Relaxed structures from a DFT study of the aqueous cleavage of the Si-Si bond of SiH(GeH3)(SiH3)-SiH3 (a cluster model of SiGe) by water; 3 further explicit waters

They can include metastable forms and fragments. Learned potentials proposed many of the starting structures.

The reactants' complex (1 Ge, 18 H, 4 O and 3 Si atoms, singlet), relaxed in B3LYP-D4 in a continuum of water:
26
pbc="F F F"
Si -0.332 1.721 -2.077
Si 0.893 0.061 -0.964
Ge 2.105 1.04 0.855
Si 2.398 -0.957 -2.446
O -1.779 -2.571 1.209
O -3.153 -0.385 0.254
O -1.684 1.255 1.89
O -0.415 -0.938 2.965
H 0.599 2.725 -2.659
H -1.247 2.421 -1.137
H -1.144 1.143 -3.181
H -0.042 -0.969 -0.436
H 1.263 2.112 1.578
H 2.506 -0.036 1.887
H 3.391 1.713 0.333
H 1.683 -1.611 -3.575
H 3.318 0.068 -3.007
H 3.215 -1.988 -1.751
H -2.292 -1.84 0.783
H -1.179 -2.886 0.516
H -2.633 0.294 0.752
H -2.996 -0.193 -0.682
H -1.036 1.842 1.472
H -1.146 0.537 2.307
H -0.826 -1.595 2.349
H 0.533 -0.964 2.767

The products' complex (1 Ge, 18 H, 4 O and 3 Si atoms, singlet), relaxed in B3LYP-D4 in a continuum of water:
26
pbc="F F F"
Si 2.616 2.044 -0.513
Si 0.562 1.991 0.619
Ge 0.733 0.826 2.709
Si 0.553 -2.487 0.254
O -0.556 1.287 -0.393
O -2.702 -1.532 -1.757
O -0.412 -0.274 -2.631
O -2.73 0.044 0.481
H 3.612 2.778 0.314
H 3.124 0.669 -0.755
H 2.491 2.736 -1.825
H 0.15 3.391 0.932
H 1.512 -0.499 2.573
H -0.665 0.494 3.277
H 1.473 1.703 3.742
H 0.059 -3.328 -0.865
H 1.376 -3.321 1.165
H -0.601 -1.937 1.003
H 1.378 -1.381 -0.281
H -2.784 -0.605 -0.266
H -1.875 -1.153 -2.146
H -2.506 -2.469 -1.609
H -0.374 0.354 -1.871
H -0.577 0.28 -3.409
H -1.381 0.872 -0.005
H -2.477 -0.483 1.255
